Relaxed surfaces of BaMnPF (P4/nmm)

Miller indices refer to the conventional cell with roughly a = 4.2 Å, c = 9.5 Å. A slab's termination, or an adsorbate's site, needn't be the most stable one. Unless it was free, the lattice is the bulk crystal's, which may come from another functional.

A (103) slab (20 Ba, 20 F, 20 Mn and 20 P atoms, net moment 0.3 μB), relaxed in r2SCAN with the first 40 atoms held:
80
Lattice="4.1665 0 0 0 31.4277 0 0 0 30.9532" pbc="T T F"
P 1.042 15.697 12.756
P 1.042 31.411 12.756
Ba 3.125 2.75 12.95
F 3.125 5.371 12.953
Mn 1.042 13.228 12.953
Ba 3.125 18.464 12.95
F 3.125 21.085 12.953
Mn 1.042 28.942 12.953
F 1.042 3.714 14.216
Ba 1.042 6.336 14.219
Mn 3.125 11.571 14.216
F 1.042 19.428 14.216
Ba 1.042 22.049 14.219
Mn 3.125 27.285 14.216
P 3.125 9.102 14.412
P 3.125 24.816 14.412
P 1.042 12.383 15.281
P 1.042 28.097 15.281
F 3.125 2.057 15.478
Mn 1.042 9.914 15.478
Ba 3.125 15.15 15.475
F 3.125 17.771 15.478
Mn 1.042 25.628 15.478
Ba 3.125 30.864 15.475
F 1.042 0.4 16.741
Ba 1.042 3.021 16.744
Mn 3.125 8.257 16.741
F 1.042 16.114 16.741
Ba 1.042 18.735 16.744
Mn 3.125 23.971 16.741
P 3.125 5.788 16.938
P 3.125 21.502 16.938
P 1.042 9.069 17.806
P 1.042 24.783 17.806
Mn 1.042 6.6 18.003
Ba 3.125 11.835 18
F 3.125 14.457 18.003
Mn 1.042 22.314 18.003
Ba 3.125 27.549 18
F 3.125 30.171 18.003
F 3.125 27.908 7.832
Ba 3.125 25.422 8.023
Ba 1.042 28.955 9.117
F 1.042 26.258 9.159
P 3.125 0.041 9.43
Mn 3.125 2.433 9.401
P 1.042 3.364 10.18
Mn 1.042 0.878 10.425
F 3.125 8.678 10.382
F 3.125 24.511 10.383
Ba 3.125 6.118 10.521
Ba 3.125 21.923 10.454
F 1.042 7.033 11.618
Ba 1.042 9.76 11.645
F 1.042 22.81 11.644
Mn 3.125 30.631 11.721
Ba 1.042 25.495 11.774
P 3.125 12.38 11.927
Mn 3.125 14.767 11.943
P 3.125 28.141 11.857
Mn 3.125 4.897 19.204
Ba 1.042 15.416 19.173
F 1.042 12.883 19.265
Mn 3.125 20.657 19.287
F 1.042 28.455 19.271
Ba 1.042 31.134 19.278
P 3.125 2.458 19.533
P 3.125 18.154 19.502
P 1.042 5.452 20.086
Mn 1.042 19.1 20.289
P 1.042 21.495 20.286
Mn 1.042 3.188 20.541
F 3.125 26.754 20.548
Ba 3.125 24.106 20.648
Ba 1.042 27.739 21.714
Mn 3.125 1.451 21.794
F 1.042 25.12 21.854
P 3.125 30.349 21.991
P 1.042 2.174 22.637
Mn 1.042 31.266 22.773

A (103) slab (20 Ba, 20 F, 20 Mn and 20 P atoms), relaxed in r2SCAN with the first 32 atoms held:
80
Lattice="4.1665 0 0 0 31.4277 0 0 0 27.1626" pbc="T T F"
P 1.042 5.755 11.491
P 1.042 21.469 11.491
Mn 1.042 3.286 11.688
Ba 3.125 8.521 11.684
F 3.125 11.143 11.688
Mn 1.042 19 11.688
Ba 3.125 24.235 11.684
F 3.125 26.856 11.688
Mn 3.125 1.629 12.95
F 1.042 9.485 12.95
Ba 1.042 12.107 12.953
Mn 3.125 17.342 12.95
F 1.042 25.199 12.95
Ba 1.042 27.821 12.953
P 3.125 14.873 13.147
P 3.125 30.587 13.147
P 1.042 2.44 14.016
P 1.042 18.154 14.016
Ba 3.125 5.207 14.209
F 3.125 7.828 14.213
Mn 1.042 15.685 14.213
Ba 3.125 20.921 14.209
F 3.125 23.542 14.213
Mn 1.042 31.399 14.213
F 1.042 6.171 15.475
Ba 1.042 8.793 15.478
Mn 3.125 14.028 15.475
F 1.042 21.885 15.475
Ba 1.042 24.506 15.478
Mn 3.125 29.742 15.475
P 3.125 11.559 15.672
P 3.125 27.273 15.672
F 1.042 0.833 7.911
F 1.042 16.547 7.911
Ba 1.042 3.195 8.089
P 3.125 5.705 8.146
Mn 3.125 8.098 8.116
Ba 1.042 18.909 8.089
P 3.125 21.419 8.146
Mn 3.125 23.811 8.116
P 1.042 9.048 8.891
P 1.042 24.762 8.891
Mn 1.042 6.575 9.148
F 3.125 14.25 9.118
Mn 1.042 22.289 9.148
F 3.125 29.964 9.118
Ba 3.125 11.747 9.207
Ba 3.125 27.461 9.207
Ba 1.042 15.395 10.137
Ba 1.042 31.109 10.137
F 1.042 12.684 10.34
F 1.042 28.397 10.34
Mn 3.125 4.963 10.477
Mn 3.125 20.677 10.477
P 3.125 2.503 10.609
P 3.125 18.217 10.609
P 1.042 14.811 16.554
P 1.042 30.525 16.554
Mn 1.042 12.351 16.685
Mn 1.042 28.064 16.685
F 3.125 4.63 16.823
F 3.125 20.344 16.823
Ba 3.125 1.919 17.026
Ba 3.125 17.632 17.026
F 1.042 3.064 18.044
Ba 1.042 5.567 17.956
Mn 3.125 10.739 18.014
F 1.042 18.778 18.044
Ba 1.042 21.281 17.956
Mn 3.125 26.453 18.014
P 3.125 8.266 18.272
P 3.125 23.98 18.272
Mn 1.042 9.216 19.046
P 1.042 11.609 19.017
Mn 1.042 24.93 19.046
P 1.042 27.323 19.017
Ba 3.125 14.119 19.074
Ba 3.125 29.833 19.074
F 3.125 0.767 19.252
F 3.125 16.48 19.252

A (101) slab (12 Ba, 12 F, 12 Mn and 12 P atoms), relaxed in r2SCAN:
48
Lattice="4.1665 0 0 0 20.7893 0 0 0 26.4168" pbc="T T F"
P 3.125 7.923 8.099
P 3.125 18.318 8.099
F 3.125 3.885 8.377
F 3.125 14.28 8.377
Mn 1.042 8.842 8.684
Mn 1.042 19.236 8.684
Ba 1.042 5.373 8.916
Ba 1.042 15.767 8.916
Ba 3.125 1.644 9.705
Ba 3.125 12.039 9.705
F 1.042 3.036 10.229
F 1.042 13.431 10.229
Mn 3.125 8.36 10.459
Mn 3.125 18.755 10.459
P 1.042 9.614 10.985
P 1.042 20.009 10.985
P 3.125 6.225 11.717
P 3.125 16.62 11.717
F 3.125 2.243 12.184
F 3.125 12.638 12.184
Mn 1.042 7.465 12.261
Mn 1.042 17.86 12.261
Ba 1.042 3.738 12.83
Ba 1.042 14.133 12.83
Ba 3.125 10.371 13.587
Ba 3.125 20.765 13.587
F 1.042 1.471 14.232
Mn 3.125 6.644 14.156
F 1.042 11.866 14.232
Mn 3.125 17.038 14.156
P 1.042 7.884 14.699
P 1.042 18.279 14.699
P 3.125 4.495 15.432
P 3.125 14.89 15.432
Mn 1.042 5.749 15.958
Mn 1.042 16.143 15.958
F 3.125 0.678 16.188
F 3.125 11.073 16.188
Ba 1.042 2.07 16.711
Ba 1.042 12.465 16.711
Ba 3.125 8.736 17.501
Ba 3.125 19.131 17.501
Mn 3.125 5.267 17.733
Mn 3.125 15.662 17.733
F 1.042 10.224 18.039
F 1.042 20.618 18.039
P 1.042 6.186 18.318
P 1.042 16.58 18.318

A (112) slab (20 Ba, 20 F, 20 Mn and 20 P atoms), relaxed in r2SCAN:
80
Lattice="5.8923 0 0 0 22.3972 0 0 0 26.917" pbc="T T F"
P 0 3.412 8.085
P 0 14.611 8.085
Ba 2.946 9.398 8.158
Ba 2.946 20.596 8.158
F 1.572 7.357 8.369
F 4.321 7.357 8.369
F 1.572 18.556 8.369
F 4.321 18.556 8.369
Mn 1.356 1.633 8.666
Mn 4.536 1.633 8.666
Ba 2.946 5.138 8.674
Mn 1.356 12.831 8.666
Mn 4.536 12.831 8.666
Ba 2.946 16.337 8.674
P 0 10.849 9.047
P 0 22.047 9.047
P 2.946 1.894 10.445
Ba 0 7.687 10.367
P 2.946 13.092 10.445
Ba 0 18.885 10.367
F 1.516 5.619 10.858
F 4.376 5.619 10.858
F 1.516 16.817 10.858
F 4.376 16.817 10.858
Mn 1.461 11.196 11.016
Mn 4.432 11.196 11.016
Mn 1.461 22.394 11.016
Mn 4.432 22.394 11.016
Ba 0 3.555 11.397
Ba 0 14.753 11.397
P 2.946 9.297 11.494
P 2.946 20.495 11.494
P 0 0.381 12.971
Ba 2.946 6.189 12.974
P 0 11.58 12.971
Ba 2.946 17.388 12.974
F 1.515 4.049 13.458
F 4.377 4.049 13.458
Mn 1.463 9.648 13.458
Mn 4.43 9.648 13.458
F 1.515 15.248 13.458
F 4.377 15.248 13.458
Mn 1.463 20.847 13.458
Mn 4.43 20.847 13.458
Ba 2.946 1.909 13.943
P 0 7.717 13.946
Ba 2.946 13.108 13.943
P 0 18.915 13.946
P 2.946 10 15.422
P 2.946 21.199 15.422
Ba 0 4.544 15.52
Ba 0 15.742 15.52
Mn 1.461 8.101 15.901
Mn 4.432 8.101 15.901
Mn 1.461 19.3 15.901
Mn 4.432 19.3 15.901
F 1.516 2.479 16.059
F 4.376 2.479 16.059
F 1.516 13.678 16.059
F 4.376 13.678 16.059
P 2.946 6.205 16.472
P 2.946 17.403 16.472
Ba 0 0.411 16.55
Ba 0 11.61 16.55
P 0 8.448 17.87
P 0 19.647 17.87
Ba 2.946 2.96 18.243
Ba 2.946 14.159 18.243
Mn 1.356 6.465 18.251
Mn 4.536 6.465 18.251
Mn 1.356 17.664 18.251
Mn 4.536 17.664 18.251
F 1.572 0.741 18.548
F 4.321 0.741 18.548
F 1.572 11.94 18.548
F 4.321 11.94 18.548
P 0 4.686 18.832
Ba 2.946 9.899 18.759
P 0 15.885 18.832
Ba 2.946 21.098 18.759

A (113) slab (20 Ba, 20 F, 20 Mn and 20 P atoms), relaxed in r2SCAN:
80
Lattice="5.8923 0 0 0 25.9852 0 0 0 26.9338" pbc="T T F"
P 0.001 25.774 8.076
Mn 1.36 23.894 8.361
Mn 4.534 23.894 8.361
P 0 21.911 8.485
Ba 2.946 1.343 8.917
F 1.57 3.682 9.022
F 4.323 3.681 9.021
Ba 0 14.583 9.14
F 1.417 16.597 9.077
F 4.476 16.597 9.077
Ba 2.947 5.679 9.179
Ba 0 18.843 9.235
P 0 11.077 10.136
P 2.947 23.883 10.194
P 0 7.138 10.332
Mn 1.344 9.144 10.392
Mn 4.548 9.144 10.393
Mn 1.483 21.916 10.401
Mn 4.41 21.916 10.401
P 2.947 19.928 10.589
Ba 0 3.586 11.043
F 1.508 14.478 11.136
F 4.384 14.478 11.136
F 1.519 1.51 11.166
F 4.373 1.51 11.166
Ba 2.946 16.766 11.196
Ba 2.946 12.254 11.324
Ba 0 25.335 11.331
P 2.946 9.032 12.191
Mn 1.463 7.033 12.346
Mn 4.429 7.033 12.346
P 2.946 5.096 12.386
P 0 21.889 12.431
Mn 1.468 19.943 12.54
Mn 4.424 19.943 12.54
P 0 17.916 12.601
Ba 0 14.623 13.341
Ba 2.946 1.652 13.358
F 1.501 12.474 13.467
F 4.392 12.474 13.467
F 1.509 25.467 13.467
F 4.384 25.467 13.467
Ba 0 10.326 13.593
Ba 2.946 23.296 13.576
P 0 7.032 14.333
Mn 1.468 5.006 14.394
Mn 4.424 5.006 14.394
P 0 3.06 14.503
P 2.946 19.853 14.548
Mn 1.463 17.916 14.587
Mn 4.43 17.916 14.588
P 2.946 15.916 14.743
Ba 2.946 12.694 15.609
Ba 0 25.598 15.603
Ba 2.946 8.183 15.738
F 1.508 10.47 15.797
F 4.384 10.47 15.798
F 1.519 23.439 15.768
F 4.374 23.439 15.767
Ba 0 21.363 15.891
P 2.946 5.021 16.345
Mn 1.482 3.032 16.533
Mn 4.409 3.032 16.533
Mn 1.344 15.804 16.541
Mn 4.548 15.804 16.542
P 0 17.811 16.602
P 2.946 1.065 16.74
P 0 13.872 16.798
Ba 0 6.106 17.699
Ba 0 10.366 17.793
Ba 2.945 19.27 17.754
F 1.417 8.352 17.857
F 4.475 8.352 17.857
F 1.57 21.267 17.913
F 4.323 21.266 17.912
Ba 2.947 23.606 18.017
P 0 3.038 18.449
Mn 1.358 1.054 18.573
Mn 4.533 1.055 18.573
P 5.891 25.16 18.858
